Relaxed structures: BaCaNb2B8

In BaCaNb2B8, every Ba atom was replaced by Mg, Sr, Zr or Hf. Each began in the structure of BaCaNb2B8, and the atoms and the lattice relaxed within its symmetry.

BaCaNb2B8 (Immm), relaxed in BEEF-vdW (VASP):
{"group": "Immm", "cell": {"a": 3.124, "b": 5.417, "c": 16.034}, "sites": [["B", "8l", 0, 0.3294, 0.353], ["B", "8l", 0, 0.3367, 0.1451], ["Ba", "2a", 0, 0, 0], ["Ca", "2c", 0, 0, 0.5], ["Nb", "4i", 0, 0, 0.2486]]}

BaCaNb2B8 (Immm), relaxed in HSEsol (our DFT code):
{"group": "Immm", "cell": {"a": 3.099, "b": 5.365, "c": 15.846}, "sites": [["B", "8l", 0, 0.3297, 0.3529], ["B", "8l", 0, 0.3368, 0.1455], ["Ba", "2a", 0, 0, 0], ["Ca", "2c", 0, 0, 0.5], ["Nb", "4i", 0, 0, 0.2485]]}

CaMgNb2B8 (Immm), relaxed in PBEsol (our DFT code):
{"group": "Immm", "cell": {"a": 3.074, "b": 5.305, "c": 14.485}, "sites": [["B", "8l", 0, 0.3299, 0.1338], ["B", "8l", 0, 0.3368, 0.3644], ["Ca", "2c", 0, 0, 0.5], ["Mg", "2a", 0, 0, 0], ["Nb", "4i", 0, 0, 0.2524]]}

CaMgNb2B8 (Immm), relaxed in BEEF-vdW (VASP):
{"group": "Immm", "cell": {"a": 3.087, "b": 5.329, "c": 14.626}, "sites": [["B", "8l", 0, 0.3296, 0.1335], ["B", "8l", 0, 0.3371, 0.3649], ["Ca", "2c", 0, 0, 0.5], ["Mg", "2a", 0, 0, 0], ["Nb", "4i", 0, 0, 0.2524]]}

CaMgNb2B8 (Immm), relaxed in r2SCAN+SOC (our DFT code):
{"group": "Immm", "cell": {"a": 3.084, "b": 5.326, "c": 14.613}, "sites": [["B", "8l", 0, 0.3294, 0.1336], ["B", "8l", 0, 0.3372, 0.3648], ["Ca", "2c", 0, 0, 0.5], ["Mg", "2a", 0, 0, 0], ["Nb", "4i", 0, 0, 0.2524]]}

CaMgNb2B8 (Immm), relaxed in HSE06 (our DFT code):
{"group": "Immm", "cell": {"a": 3.075, "b": 5.308, "c": 14.572}, "sites": [["B", "8l", 0, 0.3295, 0.1341], ["B", "8l", 0, 0.3371, 0.3642], ["Ca", "2c", 0, 0, 0.5], ["Mg", "2a", 0, 0, 0], ["Nb", "4i", 0, 0, 0.2524]]}

CaMgNb2B8 (Immm), relaxed in HSEsol (our DFT code):
{"group": "Immm", "cell": {"a": 3.065, "b": 5.289, "c": 14.474}, "sites": [["B", "8l", 0, 0.3296, 0.1339], ["B", "8l", 0, 0.337, 0.3642], ["Ca", "2c", 0, 0, 0.5], ["Mg", "2a", 0, 0, 0], ["Nb", "4i", 0, 0, 0.2525]]}

SrCaNb2B8 (Immm), relaxed in PBEsol (our DFT code):
{"group": "Immm", "cell": {"a": 3.108, "b": 5.383, "c": 15.243}, "sites": [["B", "8l", 0, 0.3315, 0.3579], ["B", "8l", 0, 0.3351, 0.1413], ["Ca", "2c", 0, 0, 0.5], ["Nb", "4i", 0, 0, 0.2493], ["Sr", "2a", 0, 0, 0]]}

SrCaNb2B8 (Immm), relaxed in BEEF-vdW (VASP):
{"group": "Immm", "cell": {"a": 3.126, "b": 5.413, "c": 15.42}, "sites": [["B", "8l", 0, 0.3313, 0.358], ["B", "8l", 0, 0.3353, 0.1412], ["Ca", "2c", 0, 0, 0.5], ["Nb", "4i", 0, 0, 0.2494], ["Sr", "2a", 0, 0, 0]]}

SrCaNb2B8 (Immm), relaxed in r2SCAN+SOC (our DFT code):
{"group": "Immm", "cell": {"a": 3.122, "b": 5.408, "c": 15.412}, "sites": [["B", "8l", 0, 0.3312, 0.3579], ["B", "8l", 0, 0.3353, 0.1413], ["Ca", "2c", 0, 0, 0.5], ["Nb", "4i", 0, 0, 0.2493], ["Sr", "2a", 0, 0, 0]]}

SrCaNb2B8 (Immm), relaxed in HSE06 (our DFT code):
{"group": "Immm", "cell": {"a": 3.115, "b": 5.389, "c": 15.339}, "sites": [["B", "8l", 0, 0.3313, 0.3578], ["B", "8l", 0, 0.3354, 0.1418], ["Ca", "2c", 0, 0, 0.5], ["Nb", "4i", 0, 0, 0.2492], ["Sr", "2a", 0, 0, 0]]}

SrCaNb2B8 (Immm), relaxed in HSEsol (our DFT code):
{"group": "Immm", "cell": {"a": 3.102, "b": 5.367, "c": 15.237}, "sites": [["B", "8l", 0, 0.3313, 0.3579], ["B", "8l", 0, 0.3354, 0.1416], ["Ca", "2c", 0, 0, 0.5], ["Nb", "4i", 0, 0, 0.2492], ["Sr", "2a", 0, 0, 0]]}

CaZrNb2B8 (Immm), relaxed in PBEsol (our DFT code):
{"group": "Immm", "cell": {"a": 3.104, "b": 5.395, "c": 14.042}, "sites": [["B", "8l", 0, 0.3316, 0.1331], ["B", "8l", 0, 0.3344, 0.3686], ["Ca", "2c", 0, 0, 0.5], ["Nb", "4i", 0, 0, 0.2498], ["Zr", "2a", 0, 0, 0]]}

CaZrNb2B8 (Immm), relaxed in BEEF-vdW (VASP):
{"group": "Immm", "cell": {"a": 3.118, "b": 5.419, "c": 14.205}, "sites": [["B", "8l", 0, 0.3317, 0.1329], ["B", "8l", 0, 0.3343, 0.3686], ["Ca", "2c", 0, 0, 0.5], ["Nb", "4i", 0, 0, 0.2497], ["Zr", "2a", 0, 0, 0]]}

CaZrNb2B8 (Immm), relaxed in r2SCAN+SOC (our DFT code):
{"group": "Immm", "cell": {"a": 3.114, "b": 5.415, "c": 14.219}, "sites": [["B", "8l", 0, 0.3314, 0.1332], ["B", "8l", 0, 0.3343, 0.3684], ["Ca", "2c", 0, 0, 0.5], ["Nb", "4i", 0, 0, 0.2498], ["Zr", "2a", 0, 0, 0]]}

CaZrNb2B8 (Immm), relaxed in HSE06 (our DFT code):
{"group": "Immm", "cell": {"a": 3.105, "b": 5.4, "c": 14.119}, "sites": [["B", "8l", 0, 0.3313, 0.1332], ["B", "8l", 0, 0.3344, 0.3685], ["Ca", "2c", 0, 0, 0.5], ["Nb", "4i", 0, 0, 0.2497], ["Zr", "2a", 0, 0, 0]]}

CaZrNb2B8 (Immm), relaxed in HSEsol (our DFT code):
{"group": "Immm", "cell": {"a": 3.094, "b": 5.38, "c": 14.022}, "sites": [["B", "8l", 0, 0.3314, 0.1331], ["B", "8l", 0, 0.3344, 0.3686], ["Ca", "2c", 0, 0, 0.5], ["Nb", "4i", 0, 0, 0.2497], ["Zr", "2a", 0, 0, 0]]}

CaHfNb2B8 (Immm), relaxed in PBEsol (our DFT code):
{"group": "Immm", "cell": {"a": 3.099, "b": 5.388, "c": 13.955}, "sites": [["B", "8l", 0, 0.3308, 0.132], ["B", "8l", 0, 0.3349, 0.3698], ["Ca", "2c", 0, 0, 0.5], ["Hf", "2a", 0, 0, 0], ["Nb", "4i", 0, 0, 0.2501]]}

CaHfNb2B8 (Immm), relaxed in BEEF-vdW (VASP):
{"group": "Immm", "cell": {"a": 3.113, "b": 5.413, "c": 14.117}, "sites": [["B", "8l", 0, 0.3308, 0.1319], ["B", "8l", 0, 0.3349, 0.3698], ["Ca", "2c", 0, 0, 0.5], ["Hf", "2a", 0, 0, 0], ["Nb", "4i", 0, 0, 0.25]]}

CaHfNb2B8 (Immm), relaxed in r2SCAN+SOC (our DFT code):
{"group": "Immm", "cell": {"a": 3.108, "b": 5.408, "c": 14.113}, "sites": [["B", "8l", 0, 0.3305, 0.132], ["B", "8l", 0, 0.335, 0.3697], ["Ca", "2c", 0, 0, 0.5], ["Hf", "2a", 0, 0, 0], ["Nb", "4i", 0, 0, 0.2501]]}

CaHfNb2B8 (Immm), relaxed in HSE06 (our DFT code):
{"group": "Immm", "cell": {"a": 3.101, "b": 5.394, "c": 14.048}, "sites": [["B", "8l", 0, 0.3306, 0.1323], ["B", "8l", 0, 0.3349, 0.3695], ["Ca", "2c", 0, 0, 0.5], ["Hf", "2a", 0, 0, 0], ["Nb", "4i", 0, 0, 0.25]]}

CaHfNb2B8 (Immm), relaxed in HSEsol (our DFT code):
{"group": "Immm", "cell": {"a": 3.09, "b": 5.374, "c": 13.946}, "sites": [["B", "8l", 0, 0.3307, 0.1322], ["B", "8l", 0, 0.3349, 0.3696], ["Ca", "2c", 0, 0, 0.5], ["Hf", "2a", 0, 0, 0], ["Nb", "4i", 0, 0, 0.25]]}
